Relaxed surfaces of SrLi3N3 (P1)

Miller indices refer to the conventional cell with roughly a = 3.6 Å, b = 3.9 Å, c = 7.4 Å, alpha = 67.9°, beta = 69.9°, gamma = 89.9°. A slab's termination, or an adsorbate's site, needn't be the most stable one. Unless it was free, the lattice is the bulk crystal's, which may come from another functional.

A (001) slab (12 Li, 12 N and 4 Sr atoms, net moment 0.2 μB), relaxed in r2SCAN with the first 12 atoms held:
28
Lattice="5.3065 0 0 -0.2642 5.2997 0 0 0 27.4316" pbc="T T F"
Li 0.557 0.538 12.227
Li 3.078 3.188 12.227
N 4.466 1.857 12.311
N 1.681 4.506 12.311
Li 3.215 0.527 13.074
Li 0.43 3.177 13.074
Li 4.457 1.899 14.358
Li 1.671 4.549 14.358
N 3.158 0.529 15.165
N 0.373 3.179 15.165
N 3.729 1.123 16.137
N 0.944 3.773 16.137
Li 1.285 1.307 7.732
Li 3.801 3.951 7.738
N 2.47 2.552 8.488
N 4.994 5.209 8.477
N 0.54 0.525 9.419
N 3.066 3.174 9.424
Sr 3.242 0.575 10.319
Sr 0.457 3.224 10.319
Sr 1.102 1.154 17.09
Sr 3.622 3.805 17.09
N 2.344 2.462 18.982
N 4.865 5.112 18.982
Li 3.734 1.134 19.148
Li 0.95 3.786 19.148
Li 1.082 1.136 19.894
Li 3.604 3.785 19.894
